Relaxed structures: I41md NbAs(001) on R-3m Ba2NF(10-14)

5 cells of NbAs(001) on 2 of Ba2NF(10-14), with [120] along [1-210]; the film is strained by +3.8% and +3.0% in the plane and −2.7% along its normal. The learned potential PET-MAD placed the film on the substrate, for up to three pairs of terminations. DFT then relaxed up to 6 Å on each side of the interface, with the rest of the substrate held and the rest of the film rigid, and the same atoms of each slab alone.

The interface (20 As, 32 Ba, 16 F, 16 N and 20 Nb atoms), relaxed in r2SCAN+rVV10:
104
Lattice="7.9535 0 0 0 8.0153 0 0 0 46.08" pbc="T T F"
Ba 0.005 0.511 6.995
Ba 3.982 0.511 6.995
Ba 3.97 4.147 7.221
Ba 7.947 4.147 7.221
F 2.002 6.34 7.183
F 5.978 6.34 7.183
N 1.993 2.205 7.343
N 5.97 2.205 7.343
F 0.005 0.23 9.79
F 3.982 0.23 9.79
Ba 1.984 2.364 9.885
Ba 5.961 2.364 9.885
N 0 4.272 9.906
N 3.976 4.272 9.906
Ba 1.987 6.12 10.009
Ba 5.963 6.12 10.009
Ba 0 4.276 12.708
Ba 3.977 4.276 12.708
F 1.988 2.158 12.789
F 5.965 2.158 12.789
N 1.988 6.165 12.789
N 5.965 6.165 12.789
Ba 0 0.039 12.869
Ba 3.977 0.039 12.869
Ba 1.988 6.249 15.531
Ba 5.965 6.249 15.531
N 0 0.123 15.612
N 3.977 0.123 15.612
F 0 4.131 15.612
F 3.977 4.131 15.612
Ba 1.988 2.012 15.692
Ba 5.965 2.012 15.692
Ba 0 0.207 18.354
Ba 3.977 0.207 18.354
N 1.988 2.096 18.434
N 5.965 2.096 18.434
F 1.988 6.104 18.434
F 5.965 6.104 18.434
Ba 0 3.985 18.515
Ba 3.977 3.985 18.515
Ba 1.988 2.18 21.177
Ba 5.965 2.18 21.177
F 0 0.061 21.257
F 3.977 0.061 21.257
N 0 4.069 21.257
N 3.977 4.069 21.257
Ba 1.988 5.958 21.337
Ba 5.965 5.958 21.337
Ba 4.014 4.131 23.933
Ba 7.921 4.138 23.955
N 2.02 6.099 24.103
N 5.93 6.139 24.108
F 1.95 2.041 24.234
Ba 3.996 7.919 24.238
Ba 0 7.857 24.316
F 6.02 1.994 24.365
F 4.117 3.715 26.528
F 0.002 3.801 26.543
Ba 2.117 5.721 26.822
Ba 1.98 2.022 27.077
Ba 5.875 5.939 27.097
N 0.149 7.598 27.346
N 3.914 0.058 27.411
Ba 6.063 2.022 27.359
Nb 0.304 7.418 29.206
Nb 3.679 0.17 29.259
As 6.951 4.342 29.736
As 3.861 2.741 29.827
As 2.368 6.069 29.925
As 0.951 1.59 29.994
As 5.879 7.374 30.114
Nb 6.268 1.901 30.827
Nb 1.339 3.896 30.828
Nb 4.629 5.105 30.787
Nb 3.934 2.901 32.538
Nb 7.09 4.5 32.522
Nb 0.706 1.347 32.577
Nb 2.331 6.107 32.587
Nb 5.493 7.71 32.648
As 3.096 0.491 33.361
As 6.279 2.128 33.449
As 1.53 3.694 33.444
As 4.694 5.285 33.424
As 7.89 6.916 33.379
Nb 4.698 1.306 35.347
Nb 7.879 2.909 35.347
Nb 3.107 4.513 35.347
Nb 6.289 6.116 35.347
Nb 1.516 7.719 35.347
As 7.084 0.503 36.274
As 2.312 2.106 36.274
As 5.493 3.709 36.274
As 0.721 5.312 36.274
As 3.903 6.915 36.274
Nb 3.108 0.503 38.242
Nb 6.289 2.106 38.242
Nb 1.517 3.709 38.242
Nb 4.699 5.312 38.242
Nb 7.88 6.915 38.242
As 0.72 1.302 39.134
As 3.901 2.905 39.134
As 7.083 4.508 39.134
As 2.311 6.111 39.134
As 5.492 7.714 39.134

The strained slab of I41md NbAs(001) alone (20 As and 20 Nb atoms), relaxed in r2SCAN+rVV10:
40
Lattice="7.9535 0 0 0 8.0153 0 0 0 22.4" pbc="T T F"
As 0.807 1.197 6.512
As 3.988 2.801 6.512
As 7.17 4.404 6.512
As 2.397 6.007 6.512
As 5.579 7.61 6.512
Nb 3.205 0.368 7.422
Nb 6.386 1.971 7.422
Nb 1.614 3.574 7.422
Nb 4.796 5.177 7.422
Nb 0.023 6.78 7.422
Nb 0.703 1.328 9.244
Nb 3.884 2.932 9.244
Nb 7.066 4.534 9.244
Nb 2.294 6.138 9.244
Nb 5.475 7.741 9.244
As 3.107 0.507 10.109
As 6.288 2.11 10.109
As 1.516 3.713 10.109
As 4.698 5.316 10.109
As 7.879 6.919 10.109
Nb 4.705 1.29 12.022
Nb 7.886 2.893 12.022
Nb 3.114 4.496 12.022
Nb 6.295 6.099 12.022
Nb 1.523 7.702 12.022
As 7.091 0.486 12.95
As 2.319 2.089 12.95
As 5.5 3.692 12.95
As 0.728 5.295 12.95
As 3.909 6.898 12.95
Nb 3.115 0.486 14.917
Nb 6.296 2.089 14.917
Nb 1.524 3.692 14.917
Nb 4.705 5.295 14.917
Nb 7.887 6.898 14.917
As 0.727 1.285 15.809
As 3.908 2.888 15.809
As 7.089 4.491 15.809
As 2.317 6.094 15.809
As 5.499 7.697 15.809
